Relaxed surfaces of IrO2 (Pa-3)

Miller indices refer to the conventional cell with roughly a = 4.9 Å. A slab's termination, or an adsorbate's site, needn't be the most stable one. Unless it was free, the lattice is the bulk crystal's, which may come from another functional.

A (111) slab with S added as an adsorbate (Ir12O24S), relaxed in RPBE with the first 20 atoms held:
37
Lattice="7.0037 0 0 3.5019 6.0654 0 0 0 22.0311" pbc="T T F"
O 4.468 0.565 5.944
O 1.758 1.914 5.944
O 4.28 3.586 5.944
O 0 0 6.66
O 7.004 4.044 6.801
Ir 3.502 2.022 6.86
Ir 7.105 2.008 6.942
Ir 5.19 4.974 6.942
Ir 8.716 5.149 6.942
O 2.772 0.373 7.898
O 5.295 2.215 7.898
O 2.439 3.478 7.898
O 7.734 1.604 8.779
O 4.526 4.631 8.779
O 8.751 5.896 8.779
O 7.004 4.044 9.615
Ir 0 0 9.766
Ir 3.502 0 9.766
Ir 1.751 3.033 9.766
Ir 5.253 3.033 9.766
O 3.502 2.021 9.903
O 1.753 0.133 10.777
O 5.955 1.432 10.753
O 2.763 4.473 10.759
O 7.98 2.533 11.57
O 5.228 3.857 11.643
O 7.703 5.632 11.651
Ir 1.751 0.986 12.595
O 3.437 2.052 12.588
Ir 7.008 3.929 12.646
Ir 3.411 4.053 12.581
Ir 5.201 1.019 12.724
O 10.492 6.057 12.896
O 8.75 4.013 13.574
O 6.172 2.48 13.655
O 6.288 5.568 13.815
S 4.118 0.257 14.587
